Relaxed structures: P63/mmc Ti(0001) on 4H SiC(0001)A

4 cells of Ti(0001) on 4 of SiC(0001)A, with [2-1-10] along [11-20]; the film is strained by +4.9% and +4.9% in the plane and −3.5% along its normal. The learned potential PET-MAD placed the film on the substrate, for up to three pairs of terminations. DFT then relaxed up to 6 Å on each side of the interface, with the rest of the substrate held and the rest of the film rigid, and the same atoms of each slab alone.

The interface (40 C, 40 Si and 20 Ti atoms), relaxed in r2SCAN+rVV10:
100
Lattice="6.1479 0 0 -3.074 5.3243 0 0 0 48" pbc="T T F"
C 1.532 0.915 6.976
C 0.015 3.538 6.987
C 3.045 3.537 6.982
Si 1.531 2.664 7.407
Si -1.545 2.845 7.482
Si -2.903 5.225 7.491
Si -0.171 5.233 7.484
C 3.09 0.01 9.392
C 6.129 0.01 9.393
C 4.609 2.639 9.393
C 1.536 2.662 9.398
Si 0.011 1.781 9.999
Si 3.061 1.78 9.999
Si -1.537 4.435 10.001
Si 1.536 4.423 9.999
C 0 1.775 11.895
C 3.074 1.775 11.895
C -1.537 4.437 11.895
C 1.537 4.437 11.895
Si 0 0 12.518
Si 3.074 0 12.518
Si -1.537 2.662 12.518
Si 1.537 2.662 12.518
C 0 0 14.404
C 3.074 0 14.404
C -1.537 2.662 14.404
C 1.537 2.662 14.404
Si 1.537 0.887 15.035
Si 4.611 0.887 15.035
Si 0 3.549 15.035
Si 3.074 3.549 15.035
C 1.537 0.887 16.927
C 4.611 0.887 16.927
C 0 3.549 16.927
C 3.074 3.549 16.927
Si 0 0 17.55
Si 3.074 0 17.55
Si -1.537 2.662 17.55
Si 1.537 2.662 17.55
C 0 0 19.435
C 3.074 0 19.435
C -1.537 2.662 19.435
C 1.537 2.662 19.435
Si 0 1.775 20.066
Si 3.074 1.775 20.066
Si -1.537 4.437 20.066
Si 1.537 4.437 20.066
C 0 1.775 21.958
C 3.074 1.775 21.958
C -1.537 4.437 21.958
C 1.537 4.437 21.958
Si 0 0 22.581
Si 3.074 0 22.581
Si -1.537 2.662 22.581
Si 1.537 2.662 22.581
C 0 0 24.467
C 3.074 0 24.467
C -1.537 2.662 24.467
C 1.537 2.662 24.467
Si 1.537 0.887 25.097
Si 4.611 0.887 25.097
Si 0 3.549 25.097
Si 3.074 3.549 25.097
C 1.538 0.887 26.997
C 4.61 0.887 26.997
C 3.074 3.55 26.99
C 0 3.551 26.997
Si 3.074 0 27.62
Si 1.539 2.664 27.608
Si 4.609 2.663 27.607
Si 3.074 5.322 27.608
C 3.074 0 29.512
C 1.543 2.665 29.491
C 4.606 2.665 29.489
C 3.075 5.318 29.491
Si 0 1.775 30.08
Si 3.075 1.777 30.129
Si -1.538 4.435 30.129
Si 1.54 4.436 30.13
Ti 3.074 0.001 32.05
Ti 0.001 0.045 32.077
Ti -1.498 2.64 32.081
Ti 1.499 2.639 32.076
C 0.002 1.774 33.309
Ti 1.522 0.896 34.447
Ti 4.63 0.898 34.45
Ti 0.001 3.529 34.45
Ti 3.076 3.549 34.487
Ti -1.532 2.66 36.702
Ti 1.542 2.66 36.702
Ti -3.069 5.322 36.702
Ti 0.005 5.322 36.702
Ti 1.544 0.883 38.973
Ti 4.618 0.883 38.973
Ti 0.007 3.545 38.973
Ti 3.081 3.545 38.973
Ti 1.528 2.662 41.068
Ti 4.602 2.662 41.068
Ti -0.009 5.324 41.068
Ti 3.065 5.324 41.068

The slab of 4H SiC(0001)A alone (40 C and 40 Si atoms), relaxed in r2SCAN+rVV10:
80
Lattice="6.1479 0 0 -3.074 5.3243 0 0 0 38.4" pbc="T T F"
C 1.532 0.915 7.002
C 0.015 3.538 7.013
C 3.045 3.537 7.008
Si 1.531 2.664 7.433
Si -1.545 2.845 7.508
Si -2.903 5.225 7.517
Si -0.171 5.233 7.51
C 3.09 0.01 9.418
C 6.129 0.01 9.419
C 4.609 2.639 9.418
C 1.536 2.662 9.424
Si 0.011 1.781 10.025
Si 3.061 1.78 10.025
Si -1.537 4.435 10.027
Si 1.536 4.423 10.025
C 0 1.775 11.921
C 3.074 1.775 11.921
C -1.537 4.437 11.921
C 1.537 4.437 11.921
Si 0 0 12.544
Si 3.074 0 12.544
Si -1.537 2.662 12.544
Si 1.537 2.662 12.544
C 0 0 14.43
C 3.074 0 14.43
C -1.537 2.662 14.43
C 1.537 2.662 14.43
Si 1.537 0.887 15.06
Si 4.611 0.887 15.06
Si 0 3.549 15.06
Si 3.074 3.549 15.06
C 1.537 0.887 16.952
C 4.611 0.887 16.952
C 0 3.549 16.952
C 3.074 3.549 16.952
Si 0 0 17.576
Si 3.074 0 17.576
Si -1.537 2.662 17.576
Si 1.537 2.662 17.576
C 0 0 19.461
C 3.074 0 19.461
C -1.537 2.662 19.461
C 1.537 2.662 19.461
Si 0 1.775 20.092
Si 3.074 1.775 20.092
Si -1.537 4.437 20.092
Si 1.537 4.437 20.092
C 0 1.775 21.984
C 3.074 1.775 21.984
C -1.537 4.437 21.984
C 1.537 4.437 21.984
Si 0 0 22.607
Si 3.074 0 22.607
Si -1.537 2.662 22.607
Si 1.537 2.662 22.607
C 0 0 24.493
C 3.074 0 24.493
C -1.537 2.662 24.493
C 1.537 2.662 24.493
Si 1.537 0.887 25.123
Si 4.611 0.887 25.123
Si 0 3.549 25.123
Si 3.074 3.549 25.123
C 1.52 0.878 27.029
C 4.629 0.878 27.029
C 0 3.55 27
C 3.074 3.57 27.029
Si 3.074 0 27.602
Si -1.536 2.663 27.602
Si 1.536 2.663 27.602
Si 0 0 27.771
C 3.075 0.02 29.459
C 1.554 2.654 29.459
C 4.596 2.654 29.46
Si 3.075 1.776 29.74
C 0.002 0.001 29.953
Si 0.001 1.971 30.295
Si -1.365 4.34 30.294
Si 1.369 4.34 30.294
C 0.003 3.549 31.373

The strained slab of P63/mmc Ti(0001) alone (20 Ti atoms), relaxed in r2SCAN+rVV10:
20
Lattice="6.1479 0 0 -3.074 5.3243 0 0 0 22.4" pbc="T T F"
Ti 0.01 0.004 6.848
Ti 3.084 0.004 6.848
Ti -1.527 2.666 6.848
Ti 1.547 2.666 6.848
Ti 1.524 0.899 8.924
Ti 4.598 0.899 8.924
Ti -0.013 3.562 8.924
Ti 3.061 3.562 8.924
Ti -0.001 0.006 11.198
Ti 3.073 0.006 11.198
Ti -1.538 2.669 11.198
Ti 1.536 2.669 11.198
Ti 1.538 0.892 13.468
Ti 4.612 0.892 13.468
Ti 0.001 3.554 13.468
Ti 3.075 3.554 13.468
Ti 3.059 0.008 15.563
Ti 6.133 0.008 15.563
Ti 1.522 2.671 15.563
Ti 4.596 2.671 15.563

The interface (40 C, 40 Si and 20 Ti atoms), relaxed in r2SCAN+rVV10:
100
Lattice="6.1479 0 0 -3.074 5.3243 0 0 0 48" pbc="T T F"
C 0.018 0.01 6.97
C 3.049 0.013 6.976
C 1.536 2.64 6.978
Si 1.532 0.888 7.407
Si 4.608 0.702 7.48
Si 0.149 3.639 7.476
Si 2.921 3.638 7.475
C 1.536 0.887 9.394
C 4.61 0.903 9.389
C -0.016 3.542 9.388
C 3.088 3.54 9.388
Si 0.014 0.008 9.972
Si 3.058 0.009 9.974
Si 1.536 2.645 9.973
Si 4.611 2.661 9.982
C 0 0 11.872
C 3.074 0 11.872
C -1.537 2.662 11.872
C 1.537 2.662 11.872
Si 0 1.775 12.503
Si 3.074 1.775 12.503
Si -1.537 4.437 12.503
Si 1.537 4.437 12.503
C 0 1.775 14.395
C 3.074 1.775 14.395
C -1.537 4.437 14.395
C 1.537 4.437 14.395
Si 0 0 15.018
Si 3.074 0 15.018
Si -1.537 2.662 15.018
Si 1.537 2.662 15.018
C 0 0 16.904
C 3.074 0 16.904
C -1.537 2.662 16.904
C 1.537 2.662 16.904
Si 1.537 0.887 17.534
Si 4.611 0.887 17.534
Si 0 3.549 17.534
Si 3.074 3.549 17.534
C 1.537 0.887 19.426
C 4.611 0.887 19.426
C 0 3.549 19.426
C 3.074 3.549 19.426
Si 0 0 20.049
Si 3.074 0 20.049
Si -1.537 2.662 20.049
Si 1.537 2.662 20.049
C 0 0 21.935
C 3.074 0 21.935
C -1.537 2.662 21.935
C 1.537 2.662 21.935
Si 0 1.775 22.566
Si 3.074 1.775 22.566
Si -1.537 4.437 22.566
Si 1.537 4.437 22.566
C 0 1.775 24.458
C 3.074 1.775 24.458
C -1.537 4.437 24.458
C 1.537 4.437 24.458
Si 0 0 25.081
Si 3.074 0 25.081
Si -1.537 2.662 25.081
Si 1.537 2.662 25.081
C 3.075 0.001 26.974
C 6.146 0.001 26.974
C 1.537 2.662 26.974
C 4.611 2.66 26.974
Si 1.536 0.885 27.596
Si 4.611 0.887 27.607
Si -0.002 3.551 27.595
Si 3.076 3.551 27.596
C 1.537 0.881 29.488
C 4.611 0.887 29.509
C -0.005 3.553 29.486
C 3.08 3.553 29.488
Si -1.536 2.664 30.133
Si 1.537 2.662 30.084
Si -3.071 5.323 30.135
Si -0.001 5.322 30.133
Ti 1.538 0.932 32.092
Ti 4.61 0.888 32.064
Ti 0.039 3.527 32.096
Ti 3.036 3.526 32.092
C 1.539 2.661 33.321
Ti 0.018 1.784 34.461
Ti 3.06 1.783 34.458
Ti -1.534 4.435 34.499
Ti 1.538 4.416 34.461
Ti 1.542 0.884 36.715
Ti 4.616 0.884 36.715
Ti 0.005 3.546 36.715
Ti 3.079 3.546 36.715
Ti 0.007 1.77 38.986
Ti 3.081 1.77 38.986
Ti -1.53 4.432 38.986
Ti 1.544 4.432 38.986
Ti 1.528 0.886 41.081
Ti 4.602 0.886 41.081
Ti -0.009 3.548 41.081
Ti 3.065 3.548 41.081

The slab of 4H SiC(0001)A alone (40 C and 40 Si atoms), relaxed in r2SCAN+rVV10:
80
Lattice="6.1479 0 0 -3.074 5.3243 0 0 0 38.4" pbc="T T F"
C 0.018 0.01 7.001
C 3.049 0.013 7.006
C 1.536 2.64 7.009
Si 1.532 0.888 7.437
Si 4.608 0.702 7.51
Si 0.149 3.639 7.507
Si 2.921 3.638 7.506
C 1.536 0.887 9.425
C 4.61 0.903 9.419
C -0.016 3.542 9.418
C 3.088 3.54 9.418
Si 0.014 0.008 10.003
Si 3.058 0.009 10.004
Si 1.536 2.645 10.004
Si 4.611 2.661 10.012
C 0 0 11.903
C 3.074 0 11.903
C -1.537 2.662 11.903
C 1.537 2.662 11.903
Si 0 1.775 12.533
Si 3.074 1.775 12.533
Si -1.537 4.437 12.533
Si 1.537 4.437 12.533
C 0 1.775 14.425
C 3.074 1.775 14.425
C -1.537 4.437 14.425
C 1.537 4.437 14.425
Si 0 0 15.049
Si 3.074 0 15.049
Si -1.537 2.662 15.049
Si 1.537 2.662 15.049
C 0 0 16.934
C 3.074 0 16.934
C -1.537 2.662 16.934
C 1.537 2.662 16.934
Si 1.537 0.887 17.565
Si 4.611 0.887 17.565
Si 0 3.549 17.565
Si 3.074 3.549 17.565
C 1.537 0.887 19.457
C 4.611 0.887 19.457
C 0 3.549 19.457
C 3.074 3.549 19.457
Si 0 0 20.08
Si 3.074 0 20.08
Si -1.537 2.662 20.08
Si 1.537 2.662 20.08
C 0 0 21.965
C 3.074 0 21.965
C -1.537 2.662 21.965
C 1.537 2.662 21.965
Si 0 1.775 22.596
Si 3.074 1.775 22.596
Si -1.537 4.437 22.596
Si 1.537 4.437 22.596
C 0 1.775 24.488
C 3.074 1.775 24.488
C -1.537 4.437 24.488
C 1.537 4.437 24.488
Si 0 0 25.111
Si 3.074 0 25.111
Si -1.537 2.662 25.111
Si 1.537 2.662 25.111
C 0 0 26.967
C -1.522 2.671 27.018
C 1.521 2.671 27.018
C 0 5.306 27.018
Si 1.545 0.892 27.591
Si 4.603 0.892 27.591
Si 3.074 3.541 27.591
Si 0 3.55 27.774
C 1.52 0.877 29.456
C 4.629 0.877 29.456
C 3.074 3.569 29.456
Si 0 0 29.713
C 0.001 3.548 29.952
Si 3.074 0.205 30.304
Si 1.717 2.558 30.305
Si 4.433 2.559 30.305
C 3.076 1.774 31.387
